Relaxed surfaces of PdTi4Te8 (C2/m)

Miller indices refer to the conventional cell with roughly a = 13.3 Å, b = 7.7 Å, c = 9.4 Å, beta = 135.3°. A slab's termination, or an adsorbate's site, needn't be the most stable one. Unless it was free, the lattice is the bulk crystal's, which may come from another functional.

A (001) slab with Cl added as an adsorbate (1 Cl, 4 Pd, 32 Te and 16 Ti atoms), relaxed in RPBE with the first 27 atoms held:
53
Lattice="7.766 0 0 -0.0853 13.5 0 0 0 28.1645" pbc="T T F"
Pd 7.624 13.446 6.724
Te 2.021 1.218 7.724
Te 5.614 1.231 7.673
Te 3.818 4.508 7.747
Te 7.656 4.478 7.738
Te 1.845 7.81 7.731
Te 7.647 10.98 7.651
Te 3.741 11.174 7.7
Te 5.71 7.788 7.769
Ti 5.669 10.084 9.419
Ti 3.779 13.376 9.413
Ti 7.575 13.423 9.357
Ti 5.741 3.395 9.526
Ti 1.851 3.469 9.453
Ti 3.738 6.711 9.478
Ti 7.704 6.691 9.456
Ti 1.845 10.042 9.466
Te 7.728 2.15 11.084
Te 3.764 2.169 11.106
Te 7.613 8.958 11.132
Te 5.712 12.332 11.09
Te 1.77 12.365 11.074
Te 1.834 5.6 11.192
Te 5.729 5.649 11.177
Te 3.79 8.95 11.166
Pd 5.744 3.302 12.775
Pd 1.781 10.107 12.889
Te 1.807 1.136 14.393
Te 5.688 7.695 14.418
Te 5.72 1.083 14.516
Te 3.722 4.465 14.47
Te 7.699 4.459 14.479
Te 1.804 7.72 14.48
Te 7.575 11.193 14.579
Te 3.764 11.218 14.662
Ti 1.753 9.954 16.126
Ti 0.023 0.103 16.205
Ti 3.609 0.215 16.192
Ti 1.824 3.347 16.204
Ti 5.687 3.347 16.161
Ti 3.787 6.629 16.207
Ti 7.608 6.629 16.213
Ti 5.698 9.684 16.196
Te 5.548 12.22 17.434
Te 7.643 2.32 17.948
Te 5.691 5.533 17.939
Te 1.811 5.565 17.929
Te 3.701 8.865 17.922
Te 7.646 8.869 17.945
Te 1.79 12.289 17.905
Te 3.775 2.267 17.959
Pd 7.352 13.297 19.013
Cl 6.218 13.246 21.044

A (001) slab (4 Pd, 32 Te and 16 Ti atoms), relaxed in RPBE with the first 27 atoms held:
52
Lattice="7.766 0 0 -0.0853 13.5 0 0 0 28.1645" pbc="T T F"
Pd 7.624 13.446 6.724
Te 2.021 1.218 7.724
Te 5.614 1.231 7.673
Te 3.818 4.508 7.747
Te 7.656 4.478 7.738
Te 1.845 7.81 7.731
Te 7.647 10.98 7.651
Te 3.741 11.174 7.7
Te 5.71 7.788 7.769
Ti 5.669 10.084 9.419
Ti 3.779 13.376 9.413
Ti 7.575 13.423 9.357
Ti 5.741 3.395 9.526
Ti 1.851 3.469 9.453
Ti 3.738 6.711 9.478
Ti 7.704 6.691 9.456
Ti 1.845 10.042 9.466
Te 7.728 2.15 11.084
Te 3.764 2.169 11.106
Te 7.613 8.958 11.132
Te 5.712 12.332 11.09
Te 1.77 12.365 11.074
Te 1.834 5.6 11.192
Te 5.729 5.649 11.177
Te 3.79 8.95 11.166
Pd 5.744 3.302 12.775
Pd 1.781 10.107 12.889
Te 7.677 4.447 14.539
Te 3.737 4.453 14.504
Te 1.796 7.758 14.493
Te 5.692 7.805 14.478
Te 5.754 1.042 14.601
Te 1.811 1.071 14.585
Te 3.759 11.238 14.566
Te 7.565 11.256 14.59
Ti 1.783 10.007 16.147
Ti 5.677 3.36 16.207
Ti 3.788 6.694 16.19
Ti 7.586 6.711 16.215
Ti 5.674 9.939 16.216
Ti 3.746 0.028 16.261
Ti 1.855 3.324 16.251
Ti 7.63 13.485 16.322
Te 1.817 5.617 17.901
Te 5.678 5.597 17.94
Te 3.708 8.894 17.922
Te 7.634 8.926 17.933
Te 5.501 12.184 17.949
Te 3.783 2.234 17.973
Te 7.645 2.425 18.021
Te 1.911 12.174 17.998
Pd 7.58 13.458 18.95
